Relaxed surfaces of KNaCu6S4 (Cm)

Miller indices refer to the conventional cell with roughly a = 14.4 Å, b = 3.8 Å, c = 8.1 Å, beta = 115.5°. A slab's termination, or an adsorbate's site, needn't be the most stable one. Unless it was free, the lattice is the bulk crystal's, which may come from another functional.

A (001) slab (12 Cu, 2 K, 2 Na and 8 S atoms), relaxed in r2SCAN+rVV10 with the first 8 atoms held:
24
Lattice="3.814 0 0 -1.907 7.1811 0 0 0 29.4818" pbc="T T F"
Cu 1.907 2.578 12.044
S 0 3.882 12.413
S 1.907 0.576 13.056
K 1.907 5.35 14.362
Na 0 1.662 15.12
S 0 6.685 16.37
S 1.907 3.301 16.877
Cu 0 4.602 17.289
Na 0 5.048 8.341
S 1.907 2.987 8.932
S 1.907 6.72 9.629
Cu 1.907 0.919 9.879
Cu 0 2.845 10.278
Cu 1.907 4.664 10.578
Cu 0 5.974 11.646
Cu 0 0.567 11.693
Cu 1.907 6.667 17.674
Cu 1.907 1.284 17.79
Cu 0 2.559 18.891
Cu 1.907 4.322 19.033
Cu 0 6.342 19.43
S 0 0.495 19.759
S 0 4.305 20.4
K 1.907 2.135 21.497

A (010) slab (36 Cu, 6 K, 6 Na and 24 S atoms), relaxed in r2SCAN+rVV10 with the first 24 atoms held:
72
Lattice="8.0919 0 0 -2.0465 13.0279 0 0 0 25.0949" pbc="T T F"
Cu 5.133 0.784 11.594
K 0.47 1.801 11.594
S 3.614 2.6 11.594
Cu 5.317 4.017 11.594
Cu -0.465 5.291 11.594
S 4.753 6.258 11.594
S 1.295 6.681 11.594
Cu 6.462 7.761 11.594
Cu 0.767 8.903 11.594
S 2.343 10.467 11.594
Na 5.733 11.34 11.594
Cu 0.856 12.238 11.594
S 6.364 0.167 13.501
Cu 3.44 1.247 13.501
Cu 5.836 2.389 13.501
S 7.412 3.953 13.501
Na 2.71 4.826 13.501
Cu 5.925 5.725 13.501
Cu 0.064 7.298 13.501
K 3.493 8.315 13.501
S 6.637 9.114 13.501
Cu 0.247 10.531 13.501
Cu 2.557 11.805 13.501
S -0.317 12.772 13.501
S 5.467 6.008 7.34
K 0.402 1.969 7.468
S 2.614 10.776 7.496
S 3.476 2.319 7.611
Cu 1.47 8.95 7.67
Cu 4.677 4.062 7.822
S 1.438 6.776 7.767
Cu -0.448 5.684 7.982
Na 5.417 11.163 8.108
Cu 1.059 12.127 8.11
Cu 4.963 0.865 8.186
Cu 6.289 7.669 8.439
S -0.496 3.971 9.647
Na 2.361 4.78 9.579
Cu 0.354 7.548 9.616
K 3.551 8.217 9.623
S -0.405 12.73 9.588
S 6.438 0.257 9.673
Cu 5.846 2.587 9.665
Cu 5.749 5.49 9.676
Cu 0.453 10.381 9.675
Cu 3.213 1.336 9.796
S 6.599 9.284 9.81
Cu 2.767 11.687 9.772
S 3.576 2.77 15.285
Cu -0.256 5.173 15.323
Cu 6.236 7.85 15.299
Cu 5.522 3.867 15.42
S 1.369 6.771 15.422
Cu 0.776 9.101 15.43
S 2.526 10.485 15.447
Cu 0.68 12.004 15.419
Cu 5.423 1.034 15.479
K 0.528 1.703 15.472
S 4.664 6.216 15.507
Na 5.383 11.294 15.516
Cu 3.266 1.155 16.656
Cu -0.106 7.378 16.909
Na 2.394 4.649 16.986
Cu 6.128 5.613 16.985
Cu 2.575 12.198 17.113
S 6.507 0.262 17.328
Cu -0.392 10.576 17.273
Cu 6.54 2.436 17.425
S 6.499 8.833 17.483
S -0.409 4.262 17.599
K 3.425 8.483 17.627
S 0.398 12.522 17.755

A (001) slab (24 Cu, 4 K, 4 Na and 16 S atoms), relaxed in r2SCAN+rVV10 with the first 20 atoms held:
48
Lattice="7.43 0 0 1.9578 7.3724 0 0 0 30.2403" pbc="T T F"
Cu 4.654 0.737 12.438
Cu 3.45 3.03 12.4
Cu 5.633 4.423 12.438
Cu 4.429 6.716 12.4
Cu 7.119 2.056 12.803
Cu 8.098 5.742 12.803
S 1.438 3.564 13.171
S 2.417 7.25 13.171
S 5.184 2.569 13.814
S 6.163 6.256 13.814
K 2.368 1.344 15.12
K 3.347 5.03 15.12
Na 5.745 0.448 15.879
Na 6.724 4.134 15.879
S 4.148 2.845 17.129
S 5.127 6.531 17.129
S 7.818 1.87 17.635
S 8.797 5.556 17.635
Cu 2.135 3.379 18.047
Cu 3.114 7.065 18.047
K 5.494 0.52 7.842
Na 2.493 3.303 9.016
Na 3.562 6.925 9.082
S 7.487 1.958 9.666
S 8.451 5.649 9.671
S 3.667 1.011 10.322
S 4.635 4.673 10.346
Cu 5.499 2.497 10.708
Cu 6.453 6.165 10.712
Cu 6.886 0.145 11.06
Cu 7.821 3.842 11.054
Cu 1.698 1.533 11.332
Cu 2.67 5.199 11.343
Cu 3.67 0.995 18.422
Cu 4.649 4.688 18.418
Cu 5.882 2.387 18.599
Cu 6.881 6.06 18.663
Cu 6.67 0.274 19.771
Cu 7.613 3.824 19.778
Cu 2.36 5.293 19.789
Cu 1.439 1.592 19.853
Cu 3.908 2.906 20.236
Cu 4.873 6.601 20.204
S 4.65 0.74 20.482
S 5.627 4.425 20.479
S 1.937 3.45 21.113
S 2.905 7.104 21.115
K 7.712 5.845 22.408

A (20-1) slab (12 Cu, 2 K, 2 Na and 8 S atoms), relaxed in r2SCAN+rVV10 with the first 10 atoms held:
24
Lattice="3.814 0 0 1.907 8.254 0 0 0 27.734" pbc="T T F"
S 1.907 1.193 11.923
Na 1.907 7.114 11.945
Cu 3.814 2.436 12.515
S 3.814 4.802 12.599
Cu 1.907 3.841 13.568
Cu 1.907 1.177 14.166
S 3.814 0.253 15.157
Cu 3.814 2.564 15.242
K 3.814 6.102 15.571
S 1.907 3.706 15.84
Cu 3.814 4.069 8.355
S 1.907 3.091 8.547
Cu 1.907 5.515 8.882
S 3.814 6.694 8.88
K 3.814 0.806 9.114
Cu 3.814 5.227 10.53
Cu 1.907 3.287 10.814
Cu 1.907 1.873 17.217
Cu 1.907 8.121 17.245
Cu 3.814 8.082 18.936
Cu 3.814 1.482 19.046
Na 3.814 4.588 18.983
S 1.907 6.792 18.975
S 1.907 2.397 19.463

A (111) slab (24 Cu, 4 K, 4 Na and 16 S atoms), relaxed in r2SCAN+rVV10 with the first 21 atoms held:
48
Lattice="7.43 0 0 -2.3131 8.6415 0 0 0 28.287" pbc="T T F"
S 0.01 2.464 11.799
Cu 5.427 3.526 11.829
K 3.347 8.608 12.013
S 1.438 6.179 12.23
Cu 3.45 5.242 12.277
S 3.68 2.38 12.894
Cu 1.745 3.457 12.958
Na 1.607 0.137 13.175
Cu -0.311 5.07 13.317
S 5.184 6.2 13.415
Cu -0.489 2.587 14.042
Cu 4.654 4.064 14.245
S 6.461 0.519 14.93
Cu 4.448 1.581 14.961
K 2.368 6.662 15.145
Cu 2.472 3.296 15.408
S 0.46 4.233 15.361
S 2.701 0.435 16.025
Cu 0.766 1.511 16.089
Na -1.685 6.834 16.306
Cu 6.14 3.124 16.448
Cu 1.488 6.433 8.324
S 0.731 4.396 8.406
K 6.547 1.836 8.627
Cu -0.922 5.817 8.989
S 2.246 8.263 9.111
Cu 2.663 4.614 9.415
Cu 3.953 6.773 9.429
S 4.734 4.386 9.765
S -1.482 7.934 9.811
Na 2.662 1.675 10.139
Cu 0.545 7.225 10.485
Cu 0.54 4.53 10.841
Cu 5.688 6.092 11.272
S 4.168 4.261 16.567
Cu 6.168 0.635 17.15
Cu 3.448 2.138 17.392
Cu 0.587 8.083 17.984
S 2.994 7.488 18.361
K 1.438 4.718 18.503
Cu 1.241 1.468 18.595
S 6.683 2.355 18.618
Cu 5.054 7.758 19
Cu 4.787 0.899 19.175
Na 5.061 4.508 19.317
S -0.508 6.909 19.622
S 3.123 2.279 19.778
Cu 2.523 0.228 20.226
